Relaxed structures: P4/nmm PbBrF(001) on F-43m InP(100)

2 cells of PbBrF(001) on 2 of InP(100), with [1-10] along [001]; the film is strained by −0.3% and −0.3% in the plane and +0.7% along its normal. The learned potential PET-MAD placed the film on the substrate, for up to three pairs of terminations. DFT then relaxed up to 6 Å on each side of the interface, with the rest of the substrate held and the rest of the film rigid, and the same atoms of each slab alone.

The interface (12 Br, 12 F, 16 In, 16 P and 12 Pb atoms), relaxed in r2SCAN+rVV10:
68
Lattice="4.162 4.162 0 -4.162 4.162 0 0 0 57.6" pbc="T T F"
In -0.001 0.005 6.751
P 0.001 2.387 6.958
P 0.001 5.946 6.956
In -2.08 6.242 8.511
In 2.078 6.242 8.512
P -2.088 4.161 9.999
P 2.088 4.16 10
In 0 0 11.463
In 0 4.162 11.463
P 0 2.081 12.935
P 0 6.243 12.935
In -2.081 2.081 14.406
In 2.081 2.081 14.406
P -2.081 4.162 15.877
P 2.081 4.162 15.877
In 0 0 17.349
In 0 4.162 17.349
P 0 2.081 18.82
P 0 6.243 18.82
In -2.081 2.081 20.292
In 2.081 2.081 20.292
P -2.081 4.162 21.764
P 2.081 4.162 21.764
In 0 0 23.235
In 0 4.162 23.235
P -0.001 2.092 24.706
P 0 6.232 24.706
In 2.08 2.08 26.197
In 2.081 6.243 26.197
P -2.386 4.162 27.734
P 2.384 4.161 27.734
In -0.001 4.162 28.029
Br 0.001 2.128 30.235
Br 0 6.194 30.235
Pb -2.093 4.161 31.398
Pb 2.093 4.161 31.398
F -2.081 2.08 32.849
F -2.08 6.242 32.849
F 0 8.323 32.842
F 0.001 4.162 32.857
Pb 0 2.089 34.31
Pb 0 6.235 34.311
Br -2.08 4.161 35.499
Br 2.082 4.161 35.499
Br 0.005 2.081 37.779
Br 0.005 6.243 37.779
Pb -2.076 4.162 38.982
Pb 2.086 4.162 38.982
F -2.08 2.081 40.443
F 2.082 2.081 40.443
F -4.158 4.162 40.44
F 0.004 4.162 40.44
Pb 0.001 2.08 41.901
Pb 0.001 6.242 41.901
Br -2.08 4.161 43.105
Br 2.082 4.161 43.105
Br 0.005 2.081 45.384
Br 0.005 6.243 45.384
Pb -2.075 4.164 46.592
Pb 2.087 4.164 46.592
F -2.072 2.084 48.054
F -4.154 4.167 48.058
F 0.008 4.167 48.058
F -2.072 6.246 48.054
Pb -0.001 2.078 49.525
Pb -0.001 6.24 49.525
Br -2.074 4.168 50.807
Br 2.088 4.168 50.807

The strained slab of P4/nmm PbBrF(001) alone (12 Br, 12 F and 12 Pb atoms), relaxed in r2SCAN+rVV10:
36
Lattice="4.162 4.162 0 -4.162 4.162 0 0 0 34.56" pbc="T T F"
Br 0.001 2.081 6.958
Br 0.002 6.243 6.958
Pb -2.086 4.161 8.227
Pb 2.076 4.16 8.227
F 2.08 2.08 9.677
F -4.162 4.161 9.675
F 0.001 4.161 9.676
F 2.08 6.242 9.676
Pb -0.001 2.08 11.13
Pb -0.001 6.242 11.13
Br -2.081 4.159 12.339
Br 2.081 4.159 12.339
Br 0.004 2.079 14.619
Br 0.004 6.241 14.619
Pb -2.077 4.16 15.822
Pb 2.085 4.16 15.822
F -4.158 4.159 17.28
F 0.004 4.159 17.28
F -2.081 6.241 17.283
F 2.082 6.241 17.283
Pb 0 2.078 18.741
Pb 0 6.24 18.741
Br -2.081 4.159 19.944
Br 2.081 4.159 19.944
Br 0.004 2.079 22.224
Br 0.004 6.241 22.224
Pb -2.076 4.162 23.431
Pb 2.086 4.162 23.431
F -2.072 2.081 24.894
F -4.155 4.164 24.898
F 0.007 4.164 24.898
F -2.072 6.243 24.894
Pb -0.002 2.075 26.364
Pb -0.002 6.238 26.364
Br -2.075 4.166 27.647
Br 2.087 4.166 27.647

The interface (12 Br, 12 F, 16 In, 16 P and 12 Pb atoms), relaxed in r2SCAN+rVV10:
68
Lattice="4.162 4.162 0 -4.162 4.162 0 0 0 60.48" pbc="T T F"
P 0.004 6.188 7.012
In -1.606 6.25 8.835
In 1.603 6.253 8.845
P -2.086 4.17 10.246
P 2.081 4.167 10.243
In -0.003 0.025 11.741
In -0.002 4.137 11.737
P 0 2.081 13.206
P 0 6.243 13.206
In -2.081 2.081 14.677
In 2.081 2.081 14.677
P -2.081 4.162 16.149
P 2.081 4.162 16.149
In 0 0 17.62
In 0 4.162 17.62
P 0 2.081 19.092
P 0 6.243 19.092
In -2.081 2.081 20.563
In 2.081 2.081 20.563
P -2.081 4.162 22.035
P 2.081 4.162 22.035
In 0 0 23.506
In 0 4.162 23.506
P 0 2.081 24.978
P 0 6.243 24.978
In 2.077 6.243 26.412
In -2.069 6.243 26.501
P -2.221 4.102 27.938
P 1.94 4.221 27.938
In -0.193 0.393 29.398
In -0.193 3.767 29.399
P 0.945 2.08 30.769
Br -1.695 4.091 32.691
Br 2.467 4.234 32.691
Pb 0.345 2.082 33.791
Pb 0.343 6.244 34.107
F -1.778 2.082 35.419
F -3.819 4.123 35.419
F 0.343 4.202 35.418
F -1.699 6.244 35.42
Pb -1.744 4.164 36.879
Pb 2.418 4.162 36.879
Br 0.34 2.082 38.073
Br 0.34 6.244 38.073
Br -1.738 4.164 40.353
Br 2.425 4.164 40.353
Pb 0.343 2.083 41.556
Pb 0.344 6.245 41.556
F -1.738 2.082 43.014
F -3.822 4.164 43.017
F 0.34 4.164 43.017
F -1.738 6.244 43.014
Pb -1.741 4.163 44.475
Pb 2.421 4.163 44.475
Br 0.34 2.082 45.678
Br 0.34 6.244 45.678
Br -1.738 4.164 47.958
Br 2.425 4.164 47.958
Pb 0.344 2.084 49.165
Pb 0.344 6.246 49.165
F -1.734 2.087 50.632
F -3.814 4.166 50.628
F 0.348 4.166 50.628
F -1.734 6.249 50.632
Pb -1.743 4.16 52.099
Pb 2.419 4.16 52.099
Br 0.346 2.089 53.381
Br 0.346 6.251 53.381
